Relaxed crystal structures

PbGe7Si8S32 (P-4), relaxed in r2SCANh:
{"group": "P-4", "cell": {"a": 11.273, "c": 8.904}, "sites": [["Pb", "1a", 0, 0, 0], ["Ge", "1c", 0.5, 0.5, 0], ["Ge", "2g", 0, 0.5, -0.0006], ["Ge", "4h", 0.251, 0.2531, 0.5039], ["Si", "4h", 0.0042, 0.2577, 0.2585], ["Si", "4h", 0.4992, 0.252, 0.2487], ["S", "4h", 0.123, 0.1446, 0.1448], ["S", "4h", 0.6089, 0.1295, 0.1302], ["S", "4h", 0.1082, 0.6284, 0.1308], ["S", "4h", 0.6113, 0.6291, 0.1264], ["S", "4h", 0.3629, 0.3792, 0.6339], ["S", "4h", 0.8562, 0.3786, 0.6284], ["S", "4h", 0.3681, 0.8802, 0.6137], ["S", "4h", 0.8559, 0.882, 0.6276]]}

Ge7OsSi8S32 (P-4), relaxed in r2SCANh:
{"group": "P-4", "cell": {"a": 11.23, "c": 8.843}, "sites": [["Os", "1a", 0, 0, 0], ["Ge", "1c", 0.5, 0.5, 0], ["Ge", "2g", 0, 0.5, 0.0002], ["Ge", "4h", 0.25, 0.2507, 0.5001], ["Si", "4h", 0.0002, 0.2533, 0.2527], ["Si", "4h", 0.4999, 0.2501, 0.2495], ["S", "4h", 0.1085, 0.1336, 0.1237], ["S", "4h", 0.611, 0.1291, 0.129], ["S", "4h", 0.1116, 0.6279, 0.1299], ["S", "4h", 0.6111, 0.6295, 0.1282], ["S", "4h", 0.3611, 0.3797, 0.6293], ["S", "4h", 0.8604, 0.3782, 0.6301], ["S", "4h", 0.3637, 0.8794, 0.6255], ["S", "4h", 0.8599, 0.8798, 0.6286]]}

Ge6Si6AsS26 (P1), relaxed in r2SCANh:
{"group": "P1", "cell": {"a": 10.441, "b": 12.524, "c": 15.223, "alpha": 104.45, "beta": 105.81, "gamma": 76.05}, "sites": [["As", "1a", 0.042, 0.9985, 0.0128], ["As", "1a", 0.5167, 0.6363, 0.4601], ["Ge", "1a", 0.458, 0.2242, 0.0743], ["Ge", "1a", 0.9215, 0.462, 0.1552], ["Ge", "1a", 0.3724, 0.7, 0.2239], ["Ge", "1a", 0.8382, 0.9234, 0.3082], ["Ge", "1a", 0.3049, 0.1525, 0.3915], ["Ge", "1a", 0.7707, 0.3793, 0.4628], ["Ge", "1a", 0.2258, 0.6177, 0.5418], ["Ge", "1a", 0.7018, 0.8496, 0.6184], ["Ge", "1a", 0.1575, 0.0778, 0.6894], ["Ge", "1a", 0.624, 0.3064, 0.7723], ["Ge", "1a", 0.0845, 0.5374, 0.8462], ["Ge", "1a", 0.5489, 0.7715, 0.9215], ["Si", "1a", 0.1178, 0.9566, 0.2438], ["Si", "1a", 0.586, 0.1717, 0.3071], ["Si", "1a", 0.0553, 0.4038, 0.385], ["Si", "1a", 0.9792, 0.8676, 0.5363], ["Si", "1a", 0.4469, 0.0969, 0.6181], ["Si", "1a", 0.9077, 0.3256, 0.6913], ["Si", "1a", 0.3726, 0.5572, 0.7705], ["Si", "1a", 0.8415, 0.7897, 0.8499], ["Si", "1a", 0.293, 0.0102, 0.909], ["Si", "1a", 0.7557, 0.2452, 0.0024], ["Si", "1a", 0.2095, 0.4798, 0.0765], ["Si", "1a", 0.6681, 0.7144, 0.1525], ["S", "1a", 0.015, 0.0878, 0.1809], ["S", "1a", 0.5009, 0.2992, 0.2268], ["S", "1a", 0.9737, 0.5345, 0.308], ["S", "1a", 0.429, 0.7706, 0.3812], ["S", "1a", 0.8899, 0.997, 0.4597], ["S", "1a", 0.3663, 0.2284, 0.542], ["S", "1a", 0.8216, 0.4566, 0.6128], ["S", "1a", 0.2874, 0.6881, 0.6918], ["S", "1a", 0.7529, 0.9185, 0.7692], ["S", "1a", 0.2177, 0.1495, 0.8389], ["S", "1a", 0.6733, 0.3766, 0.9239], ["S", "1a", 0.1304, 0.6099, -0.0017], ["S", "1a", 0.5926, 0.8438, 0.0742], ["S", "1a", 0.1636, 0.9007, 0.8885], ["S", "1a", 0.6289, 0.1363, 0.006], ["S", "1a", 0.0868, 0.3696, 0.0827], ["S", "1a", 0.5384, 0.6061, 0.1537], ["S", "1a", 0.0095, 0.8314, 0.2445], ["S", "1a", 0.466, 0.0614, 0.3149], ["S", "1a", 0.9289, 0.2921, 0.3842], ["S", "1a", 0.3899, 0.5215, 0.4636], ["S", "1a", 0.8591, 0.7535, 0.5411], ["S", "1a", 0.3234, 0.9844, 0.6181], ["S", "1a", 0.7852, 0.2147, 0.6956], ["S", "1a", 0.2502, 0.4454, 0.774], ["S", "1a", 0.7173, 0.6779, 0.8524], ["S", "1a", 0.9109, 0.1426, 0.9384], ["S", "1a", 0.3644, 0.3758, 0.011], ["S", "1a", 0.8258, 0.6104, 0.0893], ["S", "1a", 0.2739, 0.8556, 0.1706], ["S", "1a", 0.7391, 0.07, 0.2406], ["S", "1a", 0.2121, 0.3, 0.3227], ["S", "1a", 0.675, 0.5288, 0.3919], ["S", "1a", 0.1336, 0.7609, 0.47], ["S", "1a", 0.5996, 0.9929, 0.549], ["S", "1a", 0.0584, 0.224, 0.6207], ["S", "1a", 0.5267, 0.4536, 0.7039], ["S", "1a", 0.9881, 0.6826, 0.7773], ["S", "1a", 0.4655, 0.9187, 0.8546], ["S", "1a", 0.8951, 0.8764, 0.9883], ["S", "1a", 0.3336, 0.0944, 0.0535], ["S", "1a", 0.7951, 0.3376, 0.1426], ["S", "1a", 0.2567, 0.5697, 0.2172], ["S", "1a", 0.7134, 0.7964, 0.2945], ["S", "1a", 0.1951, 0.0211, 0.3885], ["S", "1a", 0.6391, 0.259, 0.4485], ["S", "1a", 0.108, 0.4862, 0.5276], ["S", "1a", 0.5741, 0.7198, 0.606], ["S", "1a", 0.0325, 0.9505, 0.6762], ["S", "1a", 0.5016, 0.178, 0.7594], ["S", "1a", 0.9606, 0.4094, 0.8321], ["S", "1a", 0.4246, 0.6441, 0.9099]]}

Ge6Si6PS26 (P1), relaxed in r2SCANh:
{"group": "P1", "cell": {"a": 10.391, "b": 12.496, "c": 15.222, "alpha": 104.49, "beta": 105.74, "gamma": 76.01}, "sites": [["P", "1a", 0.038, 0.9973, -0.0002], ["P", "1a", 0.5162, 0.6353, 0.4595], ["Ge", "1a", 0.4591, 0.2241, 0.0747], ["Ge", "1a", 0.9213, 0.4606, 0.1546], ["Ge", "1a", 0.3738, 0.6981, 0.2259], ["Ge", "1a", 0.8387, 0.9237, 0.3082], ["Ge", "1a", 0.304, 0.1514, 0.3918], ["Ge", "1a", 0.768, 0.3821, 0.4632], ["Ge", "1a", 0.229, 0.6188, 0.5411], ["Ge", "1a", 0.6984, 0.8465, 0.6139], ["Ge", "1a", 0.1569, 0.0779, 0.6896], ["Ge", "1a", 0.6253, 0.305, 0.7721], ["Ge", "1a", 0.084, 0.5373, 0.8462], ["Ge", "1a", 0.5471, 0.7721, 0.9239], ["Si", "1a", 0.1178, 0.9584, 0.2453], ["Si", "1a", 0.5861, 0.1721, 0.3073], ["Si", "1a", 0.0553, 0.4045, 0.3847], ["Si", "1a", 0.9791, 0.8676, 0.5356], ["Si", "1a", 0.4466, 0.0967, 0.6177], ["Si", "1a", 0.9076, 0.3261, 0.6906], ["Si", "1a", 0.373, 0.557, 0.7706], ["Si", "1a", 0.8406, 0.7909, 0.8475], ["Si", "1a", 0.2883, 0.0157, 0.9124], ["Si", "1a", 0.7588, 0.2401, 0.0015], ["Si", "1a", 0.2098, 0.4792, 0.076], ["Si", "1a", 0.6682, 0.7139, 0.1537], ["S", "1a", 0.019, 0.0892, 0.1848], ["S", "1a", 0.5013, 0.2999, 0.2267], ["S", "1a", 0.9723, 0.5347, 0.3071], ["S", "1a", 0.4338, 0.7622, 0.3864], ["S", "1a", 0.8886, 0.9976, 0.4601], ["S", "1a", 0.3664, 0.2286, 0.5424], ["S", "1a", 0.8215, 0.4582, 0.6134], ["S", "1a", 0.2895, 0.6881, 0.6918], ["S", "1a", 0.7456, 0.9167, 0.7651], ["S", "1a", 0.2141, 0.1518, 0.8395], ["S", "1a", 0.6781, 0.3729, 0.9241], ["S", "1a", 0.1303, 0.6102, -0.0019], ["S", "1a", 0.5914, 0.8447, 0.0759], ["S", "1a", 0.1484, 0.9088, 0.8903], ["S", "1a", 0.629, 0.1327, 0.0052], ["S", "1a", 0.0865, 0.3683, 0.0811], ["S", "1a", 0.5404, 0.6039, 0.1552], ["S", "1a", 0.0105, 0.8307, 0.2455], ["S", "1a", 0.4664, 0.0614, 0.3149], ["S", "1a", 0.9262, 0.2943, 0.384], ["S", "1a", 0.3976, 0.5261, 0.463], ["S", "1a", 0.8604, 0.7514, 0.5399], ["S", "1a", 0.3248, 0.9833, 0.62], ["S", "1a", 0.7853, 0.2138, 0.6937], ["S", "1a", 0.2499, 0.4449, 0.7733], ["S", "1a", 0.7182, 0.6802, 0.8556], ["S", "1a", 0.9097, 0.1345, 0.9319], ["S", "1a", 0.3656, 0.375, 0.0102], ["S", "1a", 0.8255, 0.6098, 0.0892], ["S", "1a", 0.2768, 0.8535, 0.1736], ["S", "1a", 0.7408, 0.0713, 0.2413], ["S", "1a", 0.2133, 0.3001, 0.3235], ["S", "1a", 0.666, 0.535, 0.3949], ["S", "1a", 0.1355, 0.7623, 0.4698], ["S", "1a", 0.5983, 0.9919, 0.547], ["S", "1a", 0.0601, 0.2243, 0.6207], ["S", "1a", 0.5293, 0.454, 0.7052], ["S", "1a", 0.9869, 0.6815, 0.7752], ["S", "1a", 0.4544, 0.9168, 0.8537], ["S", "1a", 0.9061, 0.8807, 0.9849], ["S", "1a", 0.33, 0.0969, 0.0561], ["S", "1a", 0.7976, 0.3333, 0.1413], ["S", "1a", 0.2565, 0.5672, 0.2171], ["S", "1a", 0.7122, 0.7973, 0.2951], ["S", "1a", 0.2001, 0.0175, 0.3911], ["S", "1a", 0.6371, 0.2607, 0.4487], ["S", "1a", 0.1104, 0.4875, 0.5272], ["S", "1a", 0.5694, 0.714, 0.597], ["S", "1a", 0.0315, 0.9504, 0.676], ["S", "1a", 0.5018, 0.1772, 0.7592], ["S", "1a", 0.9592, 0.4095, 0.8317], ["S", "1a", 0.4226, 0.6439, 0.9106]]}

Ge6Si6PS26 (P1), relaxed in r2SCANh:
{"group": "P1", "cell": {"a": 9.855, "b": 10.007, "c": 19.202, "alpha": 77.09, "beta": 94.18, "gamma": 100.84}, "sites": [["P", "1a", 0.9915, 1.0268, 0.0056], ["P", "1a", 0.6543, 0.925, 0.5575], ["Ge", "1a", 0.5521, 0.2309, 0.0765], ["Ge", "1a", 0.0792, 0.4547, 0.1536], ["Ge", "1a", 0.6169, 0.6824, 0.2341], ["Ge", "1a", 0.1477, 0.9199, 0.3013], ["Ge", "1a", 0.6949, 0.1552, 0.384], ["Ge", "1a", 0.2247, 0.3831, 0.4615], ["Ge", "1a", 0.7642, 0.6131, 0.5377], ["Ge", "1a", 0.3057, 0.8555, 0.6137], ["Ge", "1a", 0.8475, 0.0759, 0.6971], ["Ge", "1a", 0.3852, 0.3129, 0.7715], ["Ge", "1a", 0.9233, 0.5491, 0.845], ["Ge", "1a", 0.4599, 0.7716, 0.9265], ["Si", "1a", 0.8951, 0.3181, 0.0128], ["Si", "1a", 0.4259, 0.5313, 0.0971], ["Si", "1a", 0.9448, 0.7399, 0.1737], ["Si", "1a", 0.5016, -0.0058, 0.249], ["Si", "1a", 0.0372, 0.2265, 0.3244], ["Si", "1a", 0.5703, 0.4574, 0.4045], ["Si", "1a", 0.1155, 0.6973, 0.4781], ["Si", "1a", 0.1919, 0.159, 0.6352], ["Si", "1a", 0.7301, 0.3897, 0.7113], ["Si", "1a", 0.2729, 0.624, 0.7877], ["Si", "1a", 0.8121, 0.8555, 0.8702], ["Si", "1a", 0.3397, 0.0826, 0.9443], ["S", "1a", 0.077, 0.2438, -0.0005], ["S", "1a", 0.6071, 0.4398, 0.1037], ["S", "1a", 0.1323, 0.6524, 0.1893], ["S", "1a", 0.6755, 0.8946, 0.2601], ["S", "1a", 0.2107, 0.126, 0.3328], ["S", "1a", 0.7472, 0.3574, 0.4172], ["S", "1a", 0.2875, 0.5927, 0.4886], ["S", "1a", 0.8241, 0.8297, 0.5645], ["S", "1a", 0.3692, 0.0613, 0.6423], ["S", "1a", 0.9061, 0.2925, 0.7131], ["S", "1a", 0.4483, 0.5249, 0.7947], ["S", "1a", 0.9865, 0.7566, 0.872], ["S", "1a", 0.5134, 0.9796, 0.9539], ["S", "1a", 0.8416, 0.7671, 0.0796], ["S", "1a", 0.4104, 0.0596, 0.1462], ["S", "1a", 0.9378, 0.2816, 0.2235], ["S", "1a", 0.4687, 0.5191, 0.3056], ["S", "1a", 0.013, 0.7536, 0.3788], ["S", "1a", 0.556, 0.9793, 0.46], ["S", "1a", 0.0878, 0.2159, 0.5351], ["S", "1a", 0.6267, 0.448, 0.6101], ["S", "1a", 0.1764, 0.6811, 0.6842], ["S", "1a", 0.7079, 0.9124, 0.7675], ["S", "1a", 0.2448, 0.1462, 0.8411], ["S", "1a", 0.7829, 0.3834, 0.9148], ["S", "1a", 0.3246, 0.5977, 0.9958], ["S", "1a", 0.1775, 0.943, 0.0042], ["S", "1a", 0.7507, 0.1538, 0.074], ["S", "1a", 0.2746, 0.372, 0.1543], ["S", "1a", 0.8111, 0.6015, 0.2538], ["S", "1a", 0.3489, 0.8439, 0.3103], ["S", "1a", 0.889, 0.0734, 0.3894], ["S", "1a", 0.4231, 0.305, 0.4685], ["S", "1a", 0.9683, 0.5482, 0.5453], ["S", "1a", 0.5107, 0.777, 0.6182], ["S", "1a", 0.045, 1.0009, 0.697], ["S", "1a", 0.5834, 0.2349, 0.7735], ["S", "1a", 0.1196, 0.469, 0.844], ["S", "1a", 0.6593, 0.6979, 0.9271], ["S", "1a", 0.8946, 0.0485, 0.8972], ["S", "1a", 0.4296, 0.2732, 0.974], ["S", "1a", 0.9619, 0.5025, 0.0505], ["S", "1a", 0.4924, 0.72, 0.1325], ["S", "1a", 0.0272, 0.943, 0.2], ["S", "1a", 0.5688, 0.1866, 0.2841], ["S", "1a", 0.1075, 0.4182, 0.3582], ["S", "1a", 0.6483, 0.652, 0.4349], ["S", "1a", 0.1939, 0.8909, 0.509], ["S", "1a", 0.7264, 0.1096, 0.589], ["S", "1a", 0.268, 0.3499, 0.6668], ["S", "1a", 0.8078, 0.5836, 0.7394], ["S", "1a", 0.345, 0.8135, 0.8209]]}

Ge7Si8TeS32 (P2), relaxed in r2SCANh:
{"group": "P2", "cell": {"a": 11.578, "b": 8.665, "c": 11.293, "beta": 88.48}, "sites": [["Te", "1a", 0, 0.0532, 0], ["Ge", "1d", 0.5, 0.0018, 0.5], ["Ge", "1c", 0.5, -0.007, 0], ["Ge", "1b", 0, 0.0011, 0.5], ["Ge", "2e", 0.2592, 0.5044, 0.2512], ["Ge", "2e", 0.7566, 0.4922, 0.2421], ["Si", "2e", 0.2671, 0.2444, 0.0135], ["Si", "2e", 0.0079, 0.7482, 0.2486], ["Si", "2e", 0.2501, 0.2486, 0.5003], ["Si", "2e", 0.5077, 0.7456, 0.2521], ["S", "2e", 0.1766, 0.0998, 0.1308], ["S", "2e", 0.8979, 0.8753, 0.1336], ["S", "2e", 0.126, 0.1286, 0.6091], ["S", "2e", 0.3973, 0.8574, 0.1325], ["S", "2e", 0.6198, 0.1287, 0.1089], ["S", "2e", 0.8899, 0.8658, 0.6265], ["S", "2e", 0.6267, 0.1291, 0.6093], ["S", "2e", 0.3886, 0.8731, 0.6298], ["S", "2e", 0.3854, 0.6271, 0.3637], ["S", "2e", 0.6468, 0.3663, 0.3749], ["S", "2e", 0.3692, 0.6287, 0.86], ["S", "2e", 0.1474, 0.3743, 0.3801], ["S", "2e", 0.8846, 0.6181, 0.351], ["S", "2e", 0.6271, 0.3888, 0.8822], ["S", "2e", 0.8682, 0.6312, 0.86], ["S", "2e", 0.1463, 0.358, 0.8985]]}

Ge11Si13As2S52 (P1), relaxed in r2SCANh:
{"group": "P1", "cell": {"a": 10.038, "b": 12.522, "c": 15.88, "alpha": 113.29, "beta": 87.08, "gamma": 97.24}, "sites": [["As", "1a", 0.0217, 0.9921, 0.9772], ["As", "1a", 0.6142, 0.2314, 0.5412], ["Ge", "1a", 0.2332, 0.4614, 0.0759], ["Ge", "1a", 0.4703, 0.9213, 0.1555], ["Ge", "1a", 0.6959, 0.3819, 0.2263], ["Ge", "1a", 0.9249, 0.8451, 0.3038], ["Ge", "1a", 0.1537, 0.3081, 0.3829], ["Ge", "1a", 0.3832, 0.767, 0.4588], ["Ge", "1a", 0.8409, 0.6922, 0.6094], ["Ge", "1a", 0.0718, 0.1499, 0.6961], ["Ge", "1a", 0.3033, 0.6262, 0.7748], ["Ge", "1a", 0.5388, 0.0754, 0.8457], ["Ge", "1a", 0.7698, 0.5392, 0.9235], ["Si", "1a", 0.3405, 0.9172, 0.9541], ["Si", "1a", 0.5575, 0.3625, 0.018], ["Si", "1a", 0.7957, 0.8307, 0.0921], ["Si", "1a", 0.0224, 0.2827, 0.1685], ["Si", "1a", 0.2516, 0.7504, 0.2495], ["Si", "1a", 0.4839, 0.2152, 0.328], ["Si", "1a", 0.7103, 0.67, 0.3992], ["Si", "1a", 0.9427, 0.1313, 0.4813], ["Si", "1a", 0.1703, 0.5988, 0.559], ["Si", "1a", 0.3955, 0.0552, 0.6356], ["Si", "1a", 0.6337, 0.5241, 0.7148], ["Si", "1a", 0.8469, 0.9686, 0.7817], ["Si", "1a", 0.096, 0.4436, 0.8665], ["S", "1a", 0.2564, 0.0706, 0.0219], ["S", "1a", 0.4517, 0.5128, 0.0634], ["S", "1a", 0.6859, 0.9792, 0.1428], ["S", "1a", 0.9143, 0.4329, 0.2167], ["S", "1a", 0.1433, 0.8996, 0.2947], ["S", "1a", 0.3741, 0.3623, 0.3762], ["S", "1a", 0.601, 0.8185, 0.4447], ["S", "1a", 0.8305, 0.2834, 0.5295], ["S", "1a", 0.0608, 0.7454, 0.6007], ["S", "1a", 0.2904, 0.2046, 0.6822], ["S", "1a", 0.5231, 0.6697, 0.7529], ["S", "1a", 0.7514, 0.1256, 0.8213], ["S", "1a", 0.9872, 0.5916, 0.9094], ["S", "1a", 0.833, 0.8751, 0.8625], ["S", "1a", 0.1115, 0.3502, 0.9514], ["S", "1a", 0.3563, 0.8103, 0.0299], ["S", "1a", 0.5736, 0.2689, 0.1034], ["S", "1a", 0.8059, 0.7371, 0.1789], ["S", "1a", 0.0389, 0.1932, 0.2577], ["S", "1a", 0.2603, 0.6568, 0.3356], ["S", "1a", 0.4976, 0.1219, 0.4168], ["S", "1a", 0.7266, 0.5752, 0.483], ["S", "1a", 0.9542, 0.041, 0.5679], ["S", "1a", 0.184, 0.512, 0.6493], ["S", "1a", 0.4175, 0.9631, 0.7189], ["S", "1a", 0.6466, 0.4291, 0.7982], ["S", "1a", 0.9174, 0.1601, 0.0523], ["S", "1a", 0.1442, 0.6301, 0.1312], ["S", "1a", 0.3713, 0.0865, 0.2188], ["S", "1a", 0.6031, 0.5485, 0.2813], ["S", "1a", 0.8345, 0.0147, 0.3632], ["S", "1a", 0.0626, 0.475, 0.4413], ["S", "1a", 0.2944, 0.9366, 0.5148], ["S", "1a", 0.5221, 0.3961, 0.5957], ["S", "1a", 0.7527, 0.8578, 0.6533], ["S", "1a", 0.9865, 0.3203, 0.7495], ["S", "1a", 0.22, 0.7972, 0.837], ["S", "1a", 0.4458, 0.242, 0.902], ["S", "1a", 0.6782, 0.7054, 0.9796], ["S", "1a", 0.9952, 0.8953, 0.0762], ["S", "1a", 0.224, 0.3572, 0.1616], ["S", "1a", 0.456, 0.8154, 0.2407], ["S", "1a", 0.6858, 0.2773, 0.3136], ["S", "1a", 0.9127, 0.7382, 0.3878], ["S", "1a", 0.1412, 0.2079, 0.4733], ["S", "1a", 0.3735, 0.6629, 0.5448], ["S", "1a", 0.6033, 0.1246, 0.6233], ["S", "1a", 0.8336, 0.5833, 0.6929], ["S", "1a", 0.0556, 0.0374, 0.7749], ["S", "1a", 0.2977, 0.5121, 0.8532], ["S", "1a", 0.542, 0.962, 0.9219], ["S", "1a", 0.7606, 0.4273, 0.0034]]}

PbGe8Si7S32 (P-4), relaxed in r2SCANh:
{"group": "P-4", "cell": {"a": 11.286, "c": 8.929}, "sites": [["Pb", "1a", 0, 0, 0], ["Si", "1c", 0.5, 0.5, 0], ["Si", "2g", 0, 0.5, -0.0002], ["Si", "4h", 0.2517, 0.2538, 0.505], ["Ge", "4h", 0.005, 0.2598, 0.2615], ["Ge", "4h", 0.4993, 0.2522, 0.2483], ["S", "4h", 0.1268, 0.14, 0.1436], ["S", "4h", 0.6084, 0.1208, 0.1227], ["S", "4h", 0.1077, 0.6197, 0.1239], ["S", "4h", 0.6111, 0.6203, 0.119], ["S", "4h", 0.3635, 0.3704, 0.6282], ["S", "4h", 0.8549, 0.37, 0.6209], ["S", "4h", 0.3694, 0.8708, 0.603], ["S", "4h", 0.8547, 0.8729, 0.621]]}

TiGe7Si8S32 (P-4), relaxed in r2SCANh:
{"group": "P-4", "cell": {"a": 11.227, "c": 8.876}, "sites": [["Ti", "1a", 0, 0, 0], ["Ge", "1c", 0.5, 0.5, 0], ["Ge", "2g", 0, 0.5, -0.0004], ["Ge", "4h", 0.2499, 0.252, 0.5006], ["Si", "4h", 0.0014, 0.2542, 0.2543], ["Si", "4h", 0.4993, 0.2508, 0.2491], ["S", "4h", 0.1104, 0.1343, 0.1309], ["S", "4h", 0.6104, 0.1295, 0.1293], ["S", "4h", 0.1103, 0.6288, 0.1292], ["S", "4h", 0.6116, 0.6291, 0.1276], ["S", "4h", 0.3617, 0.3799, 0.6301], ["S", "4h", 0.8589, 0.3775, 0.6305], ["S", "4h", 0.3656, 0.8817, 0.6199], ["S", "4h", 0.8587, 0.8798, 0.6285]]}

Ge7Si8SeS32 (P2), relaxed in r2SCANh:
{"group": "P2", "cell": {"a": 11.514, "b": 8.644, "c": 11.267, "beta": 88.54}, "sites": [["Se", "1a", 0, 0.0379, 0], ["Ge", "1d", 0.5, 0.0021, 0.5], ["Ge", "1c", 0.5, -0.0051, 0], ["Ge", "1b", 0, 0.0013, 0.5], ["Ge", "2e", 0.2578, 0.5023, 0.2511], ["Ge", "2e", 0.7567, 0.494, 0.24], ["Si", "2e", 0.2611, 0.2414, 0.0112], ["Si", "2e", 0.0101, 0.7517, 0.2464], ["Si", "2e", 0.2493, 0.2499, 0.5013], ["Si", "2e", 0.5069, 0.746, 0.251], ["S", "2e", 0.1669, 0.0984, 0.1272], ["S", "2e", 0.9014, 0.8809, 0.1282], ["S", "2e", 0.1256, 0.1286, 0.6108], ["S", "2e", 0.3957, 0.8606, 0.1328], ["S", "2e", 0.6219, 0.1279, 0.1098], ["S", "2e", 0.888, 0.8671, 0.6267], ["S", "2e", 0.6273, 0.1304, 0.6091], ["S", "2e", 0.3884, 0.8724, 0.6299], ["S", "2e", 0.385, 0.6257, 0.3629], ["S", "2e", 0.647, 0.3697, 0.3749], ["S", "2e", 0.3709, 0.6287, 0.8628], ["S", "2e", 0.1447, 0.3749, 0.3812], ["S", "2e", 0.8815, 0.6293, 0.3483], ["S", "2e", 0.6306, 0.3812, 0.8817], ["S", "2e", 0.8683, 0.6303, 0.8619], ["S", "2e", 0.1421, 0.3578, 0.8957]]}

Ge6Si6TeS23 (P1), relaxed in r2SCANh:
{"group": "P1", "cell": {"a": 9.989, "b": 11.371, "c": 8.875, "alpha": 89.23, "beta": 63.38, "gamma": 73.04}, "sites": [["Te", "1a", 0.1821, 0.0826, 0.0382], ["Ge", "1a", 1.0022, 0.9892, 0.9876], ["Ge", "1a", -0.0011, 0.5023, 0.0006], ["Ge", "1a", 0.3353, 0.1706, 0.3395], ["Ge", "1a", 0.3326, 0.6648, 0.3313], ["Ge", "1a", 0.6631, 0.3357, 0.6717], ["Ge", "1a", 0.6676, 0.8305, 0.6638], ["Si", "1a", 0.9999, 0.2612, 0.2625], ["Si", "1a", -0.0005, 0.7471, 0.248], ["Si", "1a", 0.3331, 0.4177, 0.5857], ["Si", "1a", 0.3345, 0.9108, 0.5746], ["Si", "1a", 0.6652, 0.5831, 0.9173], ["Si", "1a", 0.6655, 0.0835, 0.9151], ["S", "1a", 0.1467, 0.592, 0.0538], ["S", "1a", 0.482, 0.2599, 0.3956], ["S", "1a", 0.4812, 0.7572, 0.3784], ["S", "1a", 0.81, 0.4263, 0.7259], ["S", "1a", 0.808, 0.927, 0.721], ["S", "1a", 0.8526, 0.9002, 0.1943], ["S", "1a", 0.8518, 0.4143, 0.2091], ["S", "1a", 0.1889, 0.073, 0.5331], ["S", "1a", 0.1869, 0.5732, 0.5349], ["S", "1a", 0.5162, 0.2413, 0.8709], ["S", "1a", 0.519, 0.7404, 0.8679], ["S", "1a", 0.1721, 0.8383, 0.7693], ["S", "1a", 0.17, 0.3498, 0.7873], ["S", "1a", 0.5087, 0.0175, 0.1259], ["S", "1a", 0.5051, 0.5128, 0.1184], ["S", "1a", 0.8402, 0.1863, 0.4573], ["S", "1a", 0.8415, 0.6775, 0.4533], ["S", "1a", 0.8317, 0.1472, 0.9477], ["S", "1a", 0.8258, 0.6529, 0.9549], ["S", "1a", 0.1607, 0.3282, 0.3053], ["S", "1a", 0.1587, 0.8165, 0.289], ["S", "1a", 0.491, 0.4881, 0.6277], ["S", "1a", 0.4978, 0.9785, 0.611]]}

Ge6Si6PoS23 (P1), relaxed in r2SCANh:
{"group": "P1", "cell": {"a": 10.011, "b": 11.409, "c": 8.896, "alpha": 89, "beta": 63.31, "gamma": 72.88}, "sites": [["Po", "1a", 0.1935, 0.0788, 0.0339], ["Ge", "1a", 0.0033, 0.9873, 0.9854], ["Ge", "1a", 0.9985, 0.5026, 0.0013], ["Ge", "1a", 0.3352, 0.1721, 0.342], ["Ge", "1a", 0.3322, 0.6642, 0.3307], ["Ge", "1a", 0.6626, 0.3363, 0.6724], ["Ge", "1a", 0.668, 0.8294, 0.6631], ["Si", "1a", 0.0009, 0.2629, 0.2647], ["Si", "1a", 0.9988, 0.7464, 0.2471], ["Si", "1a", 0.3332, 0.418, 0.5866], ["Si", "1a", 0.334, 0.909, 0.5726], ["Si", "1a", 0.665, 0.5826, 0.9178], ["Si", "1a", 0.6651, 0.0837, 0.9144], ["S", "1a", 0.1462, 0.5917, 0.0537], ["S", "1a", 0.4822, 0.2599, 0.398], ["S", "1a", 0.4807, 0.757, 0.3757], ["S", "1a", 0.809, 0.4263, 0.727], ["S", "1a", 0.806, 0.9271, 0.7211], ["S", "1a", 0.8525, 0.8982, 0.1915], ["S", "1a", 0.8522, 0.4154, 0.2108], ["S", "1a", 0.1895, 0.0729, 0.5327], ["S", "1a", 0.1874, 0.5727, 0.5348], ["S", "1a", 0.5158, 0.2416, 0.8709], ["S", "1a", 0.5192, 0.7396, 0.8674], ["S", "1a", 0.171, 0.8368, 0.7656], ["S", "1a", 0.1696, 0.3508, 0.7882], ["S", "1a", 0.5078, 0.0195, 0.1271], ["S", "1a", 0.5049, 0.5127, 0.1187], ["S", "1a", 0.8408, 0.188, 0.4587], ["S", "1a", 0.842, 0.677, 0.4535], ["S", "1a", 0.8322, 0.1453, 0.9455], ["S", "1a", 0.8253, 0.6523, 0.9545], ["S", "1a", 0.1603, 0.3301, 0.3095], ["S", "1a", 0.1577, 0.8152, 0.2884], ["S", "1a", 0.4904, 0.4884, 0.6283], ["S", "1a", 0.4976, 0.9759, 0.6092]]}
